Relaxed crystal structures

LaMgNi4H7 (F-43m), relaxed in r2SCAN:
{"group": "F-43m", "cell": {"a": 7.686}, "sites": [["La", "4a", 0, 0, 0], ["Mg", "4c", 0.25, 0.25, 0.25], ["Ni", "16e", 0.6221, 0.6221, 0.6221], ["H", "4b", 0.5, 0.5, 0.5], ["H", "24g", 0.5112, 0.25, 0.25]]}

MgH2 (Pa-3), relaxed in r2SCAN:
{"group": "Pa-3", "cell": {"a": 4.787}, "sites": [["Mg", "4a", 0, 0, 0], ["H", "8c", 0.3442, 0.3442, 0.3442]]}

LaNi2H6 (P6/mmm), relaxed in r2SCAN:
{"group": "P6/mmm", "cell": {"a": 4.47, "c": 4.348}, "sites": [["La", "1a", 0, 0, 0], ["Ni", "2d", "1/3", "2/3", 0.5], ["H", "6i", 0.5, 0, 0.2707]]}

MgNi2H6 (P6/mmm), relaxed in r2SCAN:
{"group": "P6/mmm", "cell": {"a": 4.305, "c": 3.992}, "sites": [["Mg", "1a", 0, 0, 0], ["Ni", "2d", "1/3", "2/3", 0.5], ["H", "6i", 0.5, 0, 0.2474]]}

LaH3 (Fm-3m), relaxed in r2SCAN:
{"group": "Fm-3m", "cell": {"a": 5.573}, "sites": [["La", "4a", 0, 0, 0], ["H", "4b", 0.5, 0.5, 0.5], ["H", "8c", 0.25, 0.25, 0.25]]}

LaNi2H7 (P6/mmm), relaxed in r2SCAN:
{"group": "P6/mmm", "cell": {"a": 4.531, "c": 4.391}, "sites": [["La", "1a", 0, 0, 0], ["Ni", "2d", "1/3", "2/3", 0.5], ["H", "6i", 0.5, 0, 0.2723], ["H", "1b", 0, 0, 0.5]]}

LaNi2H7 (Amm2), relaxed in r2SCAN:
{"group": "Amm2", "cell": {"a": 4.479, "b": 4.531, "c": 7.642}, "sites": [["La", "2a", 0, 0, 0], ["Ni", "2b", 0.5, 0, 0.3075], ["Ni", "2b", 0.5, 0, 0.654], ["H", "4c", 0.2733, 0, 0.4914], ["H", "8f", 0.2684, 0.2691, 0.2576], ["H", "2b", 0.5, 0, 0.1041]]}

MgNi2H6 (Fd-3m), relaxed in r2SCAN:
{"group": "Fd-3m", "origin": 2, "cell": {"a": 7.938}, "sites": [["Mg", "8b", 0.375, 0.375, 0.375], ["Ni", "16c", 0, 0, 0], ["H", "48f", 0.3497, 0.125, 0.125]]}

LaNi2H7 (Amm2), relaxed in PBEsol:
{"group": "Amm2", "cell": {"a": 4.427, "b": 7.679, "c": 4.413}, "sites": [["La", "2a", 0, 0, 0], ["Ni", "4e", 0.5, 0.1617, 0.4628], ["H", "2b", 0.5, 0, 0.2082], ["H", "4c", 0.2572, 0, 0.5278], ["H", "8f", 0.2656, 0.242, 0.7323]]}

LaNi2H7 (Amm2), relaxed in r2SCAN:
{"group": "Amm2", "cell": {"a": 4.518, "b": 7.761, "c": 4.429}, "sites": [["La", "2a", 0, 0, 0], ["Ni", "4e", 0.5, 0.16, 0.458], ["H", "2b", 0.5, 0, 0.2074], ["H", "4c", 0.2665, 0, 0.5334], ["H", "8f", 0.2724, 0.2433, 0.7339]]}

LaNiH7 (P63/mmc), relaxed in r2SCAN:
{"group": "P6_3/mmc", "cell": {"a": 4.377, "c": 8.525}, "sites": [["La", "2c", "1/3", "2/3", 0.25], ["Ni", "2a", 0, 0, 0], ["H", "2d", "1/3", "2/3", 0.75], ["H", "12k", 0.8366, 0.6732, 0.0972]]}

LaNiH8 (P63/mmc), relaxed in r2SCAN:
{"group": "P6_3/mmc", "cell": {"a": 4.31, "c": 8.984}, "sites": [["La", "2c", "1/3", "2/3", 0.25], ["Ni", "2a", 0, 0, 0], ["H", "2d", "1/3", "2/3", 0.75], ["H", "2b", 0, 0, 0.25], ["H", "12k", 0.822, 0.644, 0.0749]]}

LaNiH7 (P63/mmc), relaxed in r2SCAN:
{"group": "P6_3/mmc", "cell": {"a": 4.514, "c": 7.377}, "sites": [["La", "2c", "1/3", "2/3", 0.25], ["Ni", "2a", 0, 0, 0], ["H", "2b", 0, 0, 0.25], ["H", "12k", 0.8148, 0.6296, 0.0872]]}
